Relaxed structures from a DFT study of chd adsorbed on Ir(111) precovered with 11.6 F per nm²

They can include metastable forms and reference structures, such as a clean host or a free molecule. Learned potentials proposed many of the starting structures, and made any amorphous part.

A slab (C6F12H8Ir96), relaxed in rev-vdW-DF2 with the first 64 atoms held:
122
Lattice="10.9144 0 0 -5.4572 9.4522 0 0 0 30" pbc="T T F"
Ir 1.364 0.788 6
Ir 4.093 0.788 6
Ir 6.822 0.788 6
Ir 9.55 0.788 6
Ir 0 3.151 6
Ir 2.729 3.151 6
Ir 5.457 3.151 6
Ir 8.186 3.151 6
Ir -1.364 5.514 6
Ir 1.364 5.514 6
Ir 4.093 5.514 6
Ir 6.822 5.514 6
Ir -2.729 7.877 6
Ir 0 7.877 6
Ir 2.729 7.877 6
Ir 5.457 7.877 6
Ir 0 0 8.228
Ir 2.729 0 8.228
Ir 5.457 0 8.228
Ir 8.186 0 8.228
Ir -1.364 2.363 8.228
Ir 1.364 2.363 8.228
Ir 4.093 2.363 8.228
Ir 6.822 2.363 8.228
Ir -2.729 4.726 8.228
Ir 0 4.726 8.228
Ir 2.729 4.726 8.228
Ir 5.457 4.726 8.228
Ir -4.093 7.089 8.228
Ir -1.364 7.089 8.228
Ir 1.364 7.089 8.228
Ir 4.093 7.089 8.228
Ir 0 1.575 10.456
Ir 2.729 1.575 10.456
Ir 5.457 1.575 10.456
Ir 8.186 1.575 10.456
Ir -1.364 3.938 10.456
Ir 1.364 3.938 10.456
Ir 4.093 3.938 10.456
Ir 6.822 3.938 10.456
Ir -2.729 6.301 10.456
Ir 0 6.301 10.456
Ir 2.729 6.301 10.456
Ir 5.457 6.301 10.456
Ir -4.093 8.665 10.456
Ir -1.364 8.665 10.456
Ir 1.364 8.665 10.456
Ir 4.093 8.665 10.456
Ir 1.364 0.788 12.684
Ir 4.093 0.788 12.684
Ir 6.822 0.788 12.684
Ir 9.55 0.788 12.684
Ir 0 3.151 12.684
Ir 2.729 3.151 12.684
Ir 5.457 3.151 12.684
Ir 8.186 3.151 12.684
Ir -1.364 5.514 12.684
Ir 1.364 5.514 12.684
Ir 4.093 5.514 12.684
Ir 6.822 5.514 12.684
Ir -2.729 7.877 12.684
Ir 0 7.877 12.684
Ir 2.729 7.877 12.684
Ir 5.457 7.877 12.684
Ir 6.837 2.35 14.922
Ir 1.359 2.355 14.936
Ir 4.102 2.361 14.933
Ir -2.702 4.73 14.913
Ir 0.013 4.71 14.896
Ir 2.737 4.72 14.934
Ir 5.473 4.735 14.928
Ir -1.362 7.099 14.882
Ir 1.37 7.08 14.928
Ir 4.101 7.086 14.944
Ir -2.737 9.446 14.933
Ir 0.003 9.449 14.933
Ir 2.733 9.442 14.936
Ir -1.358 2.369 14.955
Ir -4.069 7.079 14.963
Ir 5.455 9.445 14.95
Ir -0.033 6.283 17.025
Ir -0.001 1.583 17.095
Ir 2.738 1.574 17.071
Ir 5.471 1.581 17.079
Ir 8.175 1.552 17.077
Ir 1.378 3.928 17.07
Ir 4.125 3.941 17.078
Ir 6.843 3.951 17.072
Ir 2.697 6.286 17.082
Ir 5.467 6.296 17.085
Ir 1.341 8.629 17.082
Ir -4.091 8.661 17.094
Ir -1.371 8.665 17.065
Ir 4.082 8.653 17.084
Ir -1.384 3.921 17.264
Ir -2.712 6.295 17.285
H 6.791 3.735 18.934
F 8.076 1.327 18.984
F 0.033 1.557 19.012
F 2.761 1.574 18.967
F 5.488 1.607 18.99
F 1.585 3.855 18.986
F 4.212 3.948 18.99
F 2.627 6.273 18.991
F 5.294 6.374 18.987
F 1.268 8.528 18.991
F 4.071 8.647 18.981
F -4.165 8.775 19.004
F -1.37 8.785 18.99
C -1.432 6.103 19.2
C -0.971 4.727 19.306
H -0.709 6.921 19.346
C -1.893 3.66 19.409
C -2.809 6.367 19.503
H 0.072 4.552 19.571
H -1.478 2.697 19.698
H -3.078 7.402 19.723
C 7.59 3.921 19.776
C 7.387 5.316 20.308
H 7.215 3.125 20.44
H 6.33 5.552 20.445
H -3.062 5.357 21.317

A slab (C6F12H8Ir96), relaxed in rev-vdW-DF2 with the first 64 atoms held:
122
Lattice="10.9144 0 0 -5.4572 9.4522 0 0 0 30" pbc="T T F"
Ir 1.364 0.788 6
Ir 4.093 0.788 6
Ir 6.822 0.788 6
Ir 9.55 0.788 6
Ir 0 3.151 6
Ir 2.729 3.151 6
Ir 5.457 3.151 6
Ir 8.186 3.151 6
Ir -1.364 5.514 6
Ir 1.364 5.514 6
Ir 4.093 5.514 6
Ir 6.822 5.514 6
Ir -2.729 7.877 6
Ir 0 7.877 6
Ir 2.729 7.877 6
Ir 5.457 7.877 6
Ir 0 0 8.228
Ir 2.729 0 8.228
Ir 5.457 0 8.228
Ir 8.186 0 8.228
Ir -1.364 2.363 8.228
Ir 1.364 2.363 8.228
Ir 4.093 2.363 8.228
Ir 6.822 2.363 8.228
Ir -2.729 4.726 8.228
Ir 0 4.726 8.228
Ir 2.729 4.726 8.228
Ir 5.457 4.726 8.228
Ir -4.093 7.089 8.228
Ir -1.364 7.089 8.228
Ir 1.364 7.089 8.228
Ir 4.093 7.089 8.228
Ir 0 1.575 10.456
Ir 2.729 1.575 10.456
Ir 5.457 1.575 10.456
Ir 8.186 1.575 10.456
Ir -1.364 3.938 10.456
Ir 1.364 3.938 10.456
Ir 4.093 3.938 10.456
Ir 6.822 3.938 10.456
Ir -2.729 6.301 10.456
Ir 0 6.301 10.456
Ir 2.729 6.301 10.456
Ir 5.457 6.301 10.456
Ir -4.093 8.665 10.456
Ir -1.364 8.665 10.456
Ir 1.364 8.665 10.456
Ir 4.093 8.665 10.456
Ir 1.364 0.788 12.684
Ir 4.093 0.788 12.684
Ir 6.822 0.788 12.684
Ir 9.55 0.788 12.684
Ir 0 3.151 12.684
Ir 2.729 3.151 12.684
Ir 5.457 3.151 12.684
Ir 8.186 3.151 12.684
Ir -1.364 5.514 12.684
Ir 1.364 5.514 12.684
Ir 4.093 5.514 12.684
Ir 6.822 5.514 12.684
Ir -2.729 7.877 12.684
Ir 0 7.877 12.684
Ir 2.729 7.877 12.684
Ir 5.457 7.877 12.684
Ir 5.477 0.005 14.943
Ir 1.367 2.357 14.929
Ir 4.09 2.356 14.936
Ir 6.814 2.355 14.928
Ir 9.537 2.365 14.914
Ir -2.725 4.726 14.935
Ir 0.009 4.728 14.943
Ir 2.727 4.718 14.936
Ir 5.459 4.719 14.938
Ir -4.083 7.084 14.936
Ir -1.34 7.096 14.946
Ir 4.095 7.077 14.93
Ir -5.444 9.434 14.915
Ir -2.714 9.446 14.946
Ir 2.747 9.451 14.899
Ir 1.382 7.104 14.953
Ir -0.029 1.553 17.067
Ir 2.7 1.563 17.085
Ir 5.443 1.589 17.075
Ir 8.211 1.57 17.122
Ir -1.357 3.935 17.083
Ir 1.345 3.906 17.087
Ir 4.089 3.933 17.069
Ir 6.835 3.93 17.077
Ir -2.705 6.304 17.078
Ir 0.027 6.323 17.097
Ir 2.736 6.271 17.076
Ir 5.478 6.295 17.08
Ir 4.128 8.643 17.134
Ir -4.088 8.661 17.084
Ir -1.311 8.667 17.098
Ir 1.47 8.689 17.193
F 2.619 1.555 18.991
H -0.352 1.65 18.967
F 5.195 1.771 18.973
F 1.305 3.837 18.994
F 4.077 3.947 18.963
F -1.339 4.012 19.001
F 6.797 3.98 18.991
F 2.708 6.022 18.979
F 5.557 6.202 18.991
F -2.683 6.306 18.975
F 0.058 6.335 19.009
F -3.958 8.618 18.992
F -1.245 8.696 19.009
C 8.33 1.577 19.271
C 3.855 8.414 19.261
C 2.379 8.578 19.293
C 7.4 0.46 19.386
H 7.895 2.542 19.548
H 4.183 7.396 19.467
H 6.375 0.666 19.685
H 1.743 7.78 19.693
C 9.744 1.368 19.769
C 4.541 9.402 20.186
H 5.608 9.184 20.291
H -0.899 2.129 20.517
H 4.089 9.254 21.189

A slab (C6F12H8Ir96), relaxed in rev-vdW-DF2 with the first 64 atoms held:
122
Lattice="10.9144 0 0 -5.4572 9.4522 0 0 0 30" pbc="T T F"
Ir 1.364 0.788 6
Ir 4.093 0.788 6
Ir 6.822 0.788 6
Ir 9.55 0.788 6
Ir 0 3.151 6
Ir 2.729 3.151 6
Ir 5.457 3.151 6
Ir 8.186 3.151 6
Ir -1.364 5.514 6
Ir 1.364 5.514 6
Ir 4.093 5.514 6
Ir 6.822 5.514 6
Ir -2.729 7.877 6
Ir 0 7.877 6
Ir 2.729 7.877 6
Ir 5.457 7.877 6
Ir 0 0 8.228
Ir 2.729 0 8.228
Ir 5.457 0 8.228
Ir 8.186 0 8.228
Ir -1.364 2.363 8.228
Ir 1.364 2.363 8.228
Ir 4.093 2.363 8.228
Ir 6.822 2.363 8.228
Ir -2.729 4.726 8.228
Ir 0 4.726 8.228
Ir 2.729 4.726 8.228
Ir 5.457 4.726 8.228
Ir -4.093 7.089 8.228
Ir -1.364 7.089 8.228
Ir 1.364 7.089 8.228
Ir 4.093 7.089 8.228
Ir 0 1.575 10.456
Ir 2.729 1.575 10.456
Ir 5.457 1.575 10.456
Ir 8.186 1.575 10.456
Ir -1.364 3.938 10.456
Ir 1.364 3.938 10.456
Ir 4.093 3.938 10.456
Ir 6.822 3.938 10.456
Ir -2.729 6.301 10.456
Ir 0 6.301 10.456
Ir 2.729 6.301 10.456
Ir 5.457 6.301 10.456
Ir -4.093 8.665 10.456
Ir -1.364 8.665 10.456
Ir 1.364 8.665 10.456
Ir 4.093 8.665 10.456
Ir 1.364 0.788 12.684
Ir 4.093 0.788 12.684
Ir 6.822 0.788 12.684
Ir 9.55 0.788 12.684
Ir 0 3.151 12.684
Ir 2.729 3.151 12.684
Ir 5.457 3.151 12.684
Ir 8.186 3.151 12.684
Ir -1.364 5.514 12.684
Ir 1.364 5.514 12.684
Ir 4.093 5.514 12.684
Ir 6.822 5.514 12.684
Ir -2.729 7.877 12.684
Ir 0 7.877 12.684
Ir 2.729 7.877 12.684
Ir 5.457 7.877 12.684
Ir 0.014 0.005 14.94
Ir 8.21 0.008 14.911
Ir 4.093 2.353 14.941
Ir 6.832 2.358 14.934
Ir -2.715 4.72 14.945
Ir 2.726 4.701 14.909
Ir 5.459 4.716 14.936
Ir -4.088 7.087 14.94
Ir -1.366 7.076 14.937
Ir 1.358 7.087 14.857
Ir 4.107 7.09 14.91
Ir -2.725 9.446 14.946
Ir -0.002 9.447 14.907
Ir -1.351 2.367 14.95
Ir 1.369 2.359 14.956
Ir 0.005 4.734 14.953
Ir 2.712 6.311 17.016
Ir 1.381 8.649 17.035
Ir 5.458 1.543 17.074
Ir 0.01 1.574 17.095
Ir 2.752 1.552 17.105
Ir 8.19 1.557 17.09
Ir 4.076 3.941 17.084
Ir 6.815 3.915 17.079
Ir -1.352 3.95 17.101
Ir 1.372 3.959 17.106
Ir -2.753 6.283 17.077
Ir 5.417 6.295 17.073
Ir -1.33 8.636 17.141
Ir 4.094 8.647 17.074
Ir -4.079 8.655 17.09
Ir 0.06 6.345 17.267
H 1.8 8.782 18.903
F 2.75 1.538 19.022
F 5.511 1.548 19.012
F 8.182 1.502 19.009
F 0.011 1.572 18.992
F -1.363 3.927 19.02
F 1.381 3.925 19.032
F 6.792 3.879 18.978
F 4.058 3.962 18.994
F -3.02 6.171 18.981
F 5.308 6.291 18.981
F -4.114 8.653 19.011
F 4.161 8.662 18.994
C -0.537 6.787 19.332
C 0.872 6.771 19.414
H -2.341 8.072 19.444
C -1.245 8.096 19.384
H -1.097 5.896 19.625
H 1.36 5.833 19.698
C 1.556 8.064 19.772
H 2.568 7.891 20.156
C -0.661 9.107 20.159
H 4.173 0.486 20.49
C 0.706 8.946 20.684
H 6.651 0.462 20.863
H 0.608 8.453 21.678

A slab (C6F12H8Ir96), relaxed in rev-vdW-DF2 with the first 64 atoms held:
122
Lattice="10.9144 0 0 -5.4572 9.4522 0 0 0 30" pbc="T T F"
Ir 1.364 0.788 6
Ir 4.093 0.788 6
Ir 6.822 0.788 6
Ir 9.55 0.788 6
Ir 0 3.151 6
Ir 2.729 3.151 6
Ir 5.457 3.151 6
Ir 8.186 3.151 6
Ir -1.364 5.514 6
Ir 1.364 5.514 6
Ir 4.093 5.514 6
Ir 6.822 5.514 6
Ir -2.729 7.877 6
Ir 0 7.877 6
Ir 2.729 7.877 6
Ir 5.457 7.877 6
Ir 0 0 8.228
Ir 2.729 0 8.228
Ir 5.457 0 8.228
Ir 8.186 0 8.228
Ir -1.364 2.363 8.228
Ir 1.364 2.363 8.228
Ir 4.093 2.363 8.228
Ir 6.822 2.363 8.228
Ir -2.729 4.726 8.228
Ir 0 4.726 8.228
Ir 2.729 4.726 8.228
Ir 5.457 4.726 8.228
Ir -4.093 7.089 8.228
Ir -1.364 7.089 8.228
Ir 1.364 7.089 8.228
Ir 4.093 7.089 8.228
Ir 0 1.575 10.456
Ir 2.729 1.575 10.456
Ir 5.457 1.575 10.456
Ir 8.186 1.575 10.456
Ir -1.364 3.938 10.456
Ir 1.364 3.938 10.456
Ir 4.093 3.938 10.456
Ir 6.822 3.938 10.456
Ir -2.729 6.301 10.456
Ir 0 6.301 10.456
Ir 2.729 6.301 10.456
Ir 5.457 6.301 10.456
Ir -4.093 8.665 10.456
Ir -1.364 8.665 10.456
Ir 1.364 8.665 10.456
Ir 4.093 8.665 10.456
Ir 1.364 0.788 12.684
Ir 4.093 0.788 12.684
Ir 6.822 0.788 12.684
Ir 9.55 0.788 12.684
Ir 0 3.151 12.684
Ir 2.729 3.151 12.684
Ir 5.457 3.151 12.684
Ir 8.186 3.151 12.684
Ir -1.364 5.514 12.684
Ir 1.364 5.514 12.684
Ir 4.093 5.514 12.684
Ir 6.822 5.514 12.684
Ir -2.729 7.877 12.684
Ir 0 7.877 12.684
Ir 2.729 7.877 12.684
Ir 5.457 7.877 12.684
Ir 5.479 0.001 14.942
Ir 8.194 0.001 14.946
Ir -1.355 2.351 14.927
Ir 1.373 2.367 14.938
Ir 4.111 2.368 14.941
Ir 6.837 2.356 14.928
Ir 0 4.712 14.948
Ir 5.459 4.721 14.938
Ir 8.184 4.7 14.871
Ir -1.336 7.083 14.909
Ir 4.086 7.088 14.945
Ir 6.814 7.083 14.907
Ir -2.713 9.448 14.932
Ir 5.459 9.446 14.937
Ir 2.734 4.727 14.954
Ir 1.376 7.088 14.953
Ir -2.722 6.277 17.009
Ir 0.037 1.553 17.07
Ir 2.751 1.565 17.068
Ir 5.485 1.578 17.083
Ir 1.359 3.931 17.093
Ir 4.121 3.938 17.097
Ir -0.009 6.287 17.091
Ir 2.729 6.302 17.093
Ir 5.475 6.3 17.078
Ir -4.062 8.622 17.067
Ir -1.354 8.63 17.078
Ir 1.382 8.683 17.105
Ir 4.098 8.68 17.09
Ir 8.201 1.622 17.178
Ir -1.392 3.943 17.191
Ir 6.842 3.952 17.166
F 0.275 1.389 18.968
F 5.294 1.454 18.972
F 2.769 1.552 18.962
F 1.388 3.93 19.006
F 4.075 3.955 19.005
F 0.008 6.285 19.015
F 2.721 6.299 18.986
F 5.36 6.408 18.993
F -4.008 8.531 18.972
F -1.382 8.559 18.983
F 4.117 8.647 19.002
F 1.388 8.667 19.014
C 8.635 1.98 19.305
C -1.501 3.252 19.273
C 7.199 4.33 19.288
C -2.246 4.458 19.259
H 6.684 5.284 19.436
H 9.257 1.091 19.452
H -0.469 3.263 19.634
H -1.757 5.39 19.57
H 5.65 3.15 20.216
H 6.9 1.131 20.267
C 7.531 2.025 20.331
C 6.726 3.324 20.317
H 8.074 1.925 21.294
H 6.842 3.857 21.282

A slab (C6F12H8Ir96), relaxed in rev-vdW-DF2 with the first 64 atoms held:
122
Lattice="10.9144 0 0 -5.4572 9.4522 0 0 0 30" pbc="T T F"
Ir 1.364 0.788 6
Ir 4.093 0.788 6
Ir 6.822 0.788 6
Ir 9.55 0.788 6
Ir 0 3.151 6
Ir 2.729 3.151 6
Ir 5.457 3.151 6
Ir 8.186 3.151 6
Ir -1.364 5.514 6
Ir 1.364 5.514 6
Ir 4.093 5.514 6
Ir 6.822 5.514 6
Ir -2.729 7.877 6
Ir 0 7.877 6
Ir 2.729 7.877 6
Ir 5.457 7.877 6
Ir 0 0 8.228
Ir 2.729 0 8.228
Ir 5.457 0 8.228
Ir 8.186 0 8.228
Ir -1.364 2.363 8.228
Ir 1.364 2.363 8.228
Ir 4.093 2.363 8.228
Ir 6.822 2.363 8.228
Ir -2.729 4.726 8.228
Ir 0 4.726 8.228
Ir 2.729 4.726 8.228
Ir 5.457 4.726 8.228
Ir -4.093 7.089 8.228
Ir -1.364 7.089 8.228
Ir 1.364 7.089 8.228
Ir 4.093 7.089 8.228
Ir 0 1.575 10.456
Ir 2.729 1.575 10.456
Ir 5.457 1.575 10.456
Ir 8.186 1.575 10.456
Ir -1.364 3.938 10.456
Ir 1.364 3.938 10.456
Ir 4.093 3.938 10.456
Ir 6.822 3.938 10.456
Ir -2.729 6.301 10.456
Ir 0 6.301 10.456
Ir 2.729 6.301 10.456
Ir 5.457 6.301 10.456
Ir -4.093 8.665 10.456
Ir -1.364 8.665 10.456
Ir 1.364 8.665 10.456
Ir 4.093 8.665 10.456
Ir 1.364 0.788 12.684
Ir 4.093 0.788 12.684
Ir 6.822 0.788 12.684
Ir 9.55 0.788 12.684
Ir 0 3.151 12.684
Ir 2.729 3.151 12.684
Ir 5.457 3.151 12.684
Ir 8.186 3.151 12.684
Ir -1.364 5.514 12.684
Ir 1.364 5.514 12.684
Ir 4.093 5.514 12.684
Ir 6.822 5.514 12.684
Ir -2.729 7.877 12.684
Ir 0 7.877 12.684
Ir 2.729 7.877 12.684
Ir 5.457 7.877 12.684
Ir -1.347 2.364 14.888
Ir 1.367 2.366 14.94
Ir 4.093 2.363 14.938
Ir 6.812 2.368 14.902
Ir -0.005 4.722 14.95
Ir 5.462 4.728 14.939
Ir 8.182 4.724 14.902
Ir -1.361 7.072 14.945
Ir 1.374 7.087 14.938
Ir 4.105 7.087 14.945
Ir 6.824 7.079 14.935
Ir -5.445 9.447 14.945
Ir -2.723 9.437 14.943
Ir 0.002 9.442 14.938
Ir 2.736 9.442 14.919
Ir 2.734 4.726 14.951
Ir 8.198 1.589 17.012
Ir -0.013 1.589 17.083
Ir 2.722 1.57 17.081
Ir 5.467 1.568 17.076
Ir 1.357 3.93 17.094
Ir 4.117 3.925 17.095
Ir 0.035 6.31 17.073
Ir 2.749 6.302 17.079
Ir 5.48 6.292 17.084
Ir -4.074 8.639 17.096
Ir -1.369 8.641 17.089
Ir 1.388 8.694 17.08
Ir 4.095 8.694 17.083
Ir -1.397 3.943 17.179
Ir 6.835 3.918 17.168
Ir -2.718 6.249 17.178
F 5.35 1.443 18.989
F -0.019 1.591 19.008
F 2.71 1.563 18.977
F 1.382 3.937 19.007
F 4.074 3.91 19.004
F 2.768 6.303 18.973
F 5.291 6.422 18.972
F 0.272 6.453 18.972
F -4.086 8.656 19.006
F -1.347 8.662 19.001
F 1.442 8.777 18.985
F 4.072 8.756 18.989
C 8.613 3.393 19.258
C 7.149 3.547 19.302
C -1.53 4.585 19.266
C -2.285 5.874 19.305
H 6.618 2.604 19.454
H -1.644 6.747 19.457
H 9.087 2.448 19.552
H -0.502 4.553 19.64
H 5.627 4.756 20.234
C 6.702 4.567 20.326
C 7.526 5.852 20.33
H 6.908 6.756 20.258
H 6.816 4.035 21.292
H -2.847 5.955 21.294
